Relaxed structures from a DFT study of these cases:
- W(CO)6 adsorbed on amorphous Si3N4 with 4.3 NH2 and 4.3 NH per nm²
- the reaction W(CO)6 → WC6O6* (in which the surface's Si-N bond parts) on amorphous Si3N4 with 4.3 NH2 and 4.3 NH per nm²
- the reaction W(CO)6 → W(CO)5* + CO on amorphous Si3N4 with 4.3 NH2 and 4.3 NH per nm²

They can include metastable forms and reference structures, such as a clean host or a free molecule. Learned potentials proposed many of the starting structures, and made any amorphous part.

A slab (C6H28N46O6Si31W), relaxed in r2SCAN+rVV10 with the first 39 atoms held:
118
Lattice="10.7284 0 0 0.5929 10.8538 0 0 0 30" pbc="T T F"
H 2.188 4.547 6
H 5.754 2.33 6.18
H 10.494 4.261 6.169
H 3.997 7.335 6.398
H 6.981 8.052 6.417
H 3.483 2.948 6.589
H 6.258 10.457 6.727
H 5.228 4.859 6.786
Si 1.007 4.577 6.898
H 1.956 8.568 7.009
H 10.335 1.802 7.178
N 3.734 6.919 7.282
Si 5.192 1.868 7.478
N 3.711 2.662 7.536
N 8.811 6.255 7.483
H 2.967 10.382 7.474
N 5.474 0.144 7.553
H 8.732 0.884 7.606
H 11.187 8.916 7.608
N 0.959 6.191 7.706
Si 7.428 7.49 7.714
N 8.138 0.096 7.828
Si 4.791 5.75 7.882
Si 2.231 7.385 7.867
N 10.335 8.554 8.019
N 1.193 3.546 8.275
Si 10.277 6.88 8.401
N 3.258 10.443 8.433
Si 10.619 2.415 8.501
N 6.178 6.616 8.522
Si 6.697 0.455 8.707
N 6.376 2.136 8.839
Si 2.889 3.427 8.774
Si 9.291 9.658 8.783
Si 8.696 4.95 8.914
N 7.897 8.588 8.904
N 9.094 3.269 8.985
N 3.942 4.813 9.137
N 2.371 7.853 9.543
Si 2.263 0.795 9.618
N 0.541 1.14 9.562
Si 3.484 9.261 9.631
Si 7.499 3.027 9.841
N 9.797 5.967 9.784
N 7.278 4.741 9.899
N 3.079 2.261 9.997
N 4.98 8.625 9.996
Si 6.637 8.92 10.037
Si 6.422 6.199 10.216
N 7.103 10.531 10.344
N 9.648 10.529 10.315
Si 3.923 5.089 10.826
N 3.428 10.559 10.81
Si 10.531 0.273 10.904
Si 1.966 7.062 11.1
N 7.027 7.594 11.105
N 5.011 6.281 11.248
N 2.3 5.338 11.285
Si 10.031 5.745 11.44
N 7.796 2.451 11.458
Si 8.427 10.344 11.508
Si 3.66 2.448 11.62
N 4.647 3.787 11.591
Si 4.704 7.942 11.612
N 0.961 9.677 11.603
N 10.512 4.112 11.799
N 11.109 7.048 11.754
N 3.034 7.993 12.13
N 4.742 1.266 12.241
N 10.504 1.353 12.281
Si 9.447 2.757 12.278
Si 4.376 10.705 12.271
Si 1.433 4.24 12.372
Si 10.638 8.572 12.412
N 8.962 8.864 12.364
Si 6.453 1.775 12.544
H 5.105 4.001 12.474
N 8.739 6.036 12.524
Si 7.921 7.517 12.541
N 2.232 2.71 12.58
N 5.247 9.269 12.601
Si 2.142 9.361 12.825
N 7.384 0.385 12.901
H 8.515 5.302 13.186
Si 1.305 1.407 13.276
N 2.936 10.814 13.321
H 5.832 9.133 13.418
H 7.861 10.672 13.729
N 6.209 2.908 13.807
N 9.05 3.219 13.911
N 0.862 8.796 13.867
N 1.31 4.85 14.002
N 7.047 7.65 14.044
H 0.922 5.785 14.057
H 7.019 3.389 14.176
H 6.392 6.899 14.236
H 9.844 3.7 14.325
H 8.812 2.439 14.514
H 5.514 2.685 14.502
H 2.191 4.851 14.504
H 0.97 8.1 14.591
H 7.665 7.735 14.843
N 1.011 1.81 14.911
O 3.896 6.715 14.926
H 0.862 2.788 15.117
O 4.95 0.283 15.345
H 0.423 1.212 15.47
C 3.962 7.556 15.7
C 4.996 10.346 15.962
C 2.281 9.702 16.934
O 1.223 10.123 16.858
W 4.172 8.934 17.2
C 6.053 8.197 17.471
O 7.114 7.785 17.597
C 3.425 7.55 18.507
C 4.453 10.215 18.774
O 3.018 6.776 19.244
O 4.032 0.059 19.663

A slab (H28N46Si31), relaxed in r2SCAN+rVV10 with the first 39 atoms held:
105
Lattice="10.7284 0 0 0.5929 10.8538 0 0 0 30" pbc="T T F"
H 2.188 4.547 6
H 5.754 2.33 6.18
H 10.494 4.261 6.169
H 3.997 7.335 6.398
H 6.981 8.052 6.417
H 3.483 2.948 6.589
H 6.258 10.457 6.727
H 5.228 4.859 6.786
Si 1.007 4.577 6.898
H 1.956 8.568 7.009
H 10.335 1.802 7.178
N 3.734 6.919 7.282
Si 5.192 1.868 7.478
N 3.711 2.662 7.536
N 8.811 6.255 7.483
H 2.967 10.382 7.474
N 5.474 0.144 7.553
H 8.732 0.884 7.606
H 11.187 8.916 7.608
N 0.959 6.191 7.706
Si 7.428 7.49 7.714
N 8.138 0.096 7.828
Si 4.791 5.75 7.882
Si 2.231 7.385 7.867
N 10.335 8.554 8.019
N 1.193 3.546 8.275
Si 10.277 6.88 8.401
N 3.258 10.443 8.433
Si 10.619 2.415 8.501
N 6.178 6.616 8.522
Si 6.697 0.455 8.707
N 6.376 2.136 8.839
Si 2.889 3.427 8.774
Si 9.291 9.658 8.783
Si 8.696 4.95 8.914
N 7.897 8.588 8.904
N 9.094 3.269 8.985
N 3.942 4.813 9.137
N 2.371 7.853 9.543
Si 2.262 0.795 9.617
N 0.54 1.137 9.561
Si 3.485 9.262 9.629
Si 7.499 3.027 9.839
N 9.796 5.969 9.783
N 7.277 4.74 9.897
N 3.078 2.261 9.998
N 4.979 8.625 9.998
Si 6.638 8.918 10.039
Si 6.423 6.198 10.215
N 7.103 10.531 10.344
N 9.648 10.523 10.317
Si 3.922 5.091 10.826
N 3.427 10.559 10.808
Si 10.532 0.269 10.905
Si 1.964 7.062 11.103
N 7.034 7.588 11.097
N 5.012 6.282 11.248
N 2.298 5.338 11.286
Si 10.029 5.746 11.439
N 7.795 2.452 11.458
Si 8.427 10.339 11.509
Si 3.656 2.448 11.623
N 4.642 3.788 11.596
Si 4.701 7.943 11.612
N 0.962 9.674 11.608
N 10.51 4.111 11.785
N 11.108 7.046 11.76
N 3.035 7.986 12.144
N 4.74 1.268 12.247
N 10.505 1.356 12.277
Si 9.449 2.757 12.271
Si 4.376 10.703 12.267
Si 1.427 4.237 12.369
Si 10.635 8.571 12.421
N 8.957 8.86 12.372
Si 6.455 1.771 12.543
H 5.11 4.004 12.472
N 8.736 6.031 12.521
Si 7.915 7.511 12.542
N 2.223 2.707 12.578
N 5.264 9.275 12.583
Si 2.141 9.358 12.835
N 7.39 0.386 12.901
H 8.516 5.302 13.187
Si 1.305 1.396 13.276
N 2.942 10.811 13.318
H 5.752 9.115 13.458
H 7.861 10.668 13.723
N 6.213 2.888 13.82
N 9.067 3.216 13.91
N 0.858 8.801 13.875
N 1.293 4.834 14
N 7.024 7.626 14.032
H 0.983 5.795 14.076
H 7.021 3.357 14.208
H 6.379 6.87 14.23
H 9.841 3.746 14.302
H 8.869 2.434 14.523
H 5.483 2.697 14.488
H 2.126 4.711 14.562
H 0.97 8.122 14.613
H 7.612 7.762 14.845
N 1.022 1.72 14.928
H 0.612 2.592 15.222
H 0.732 0.947 15.508
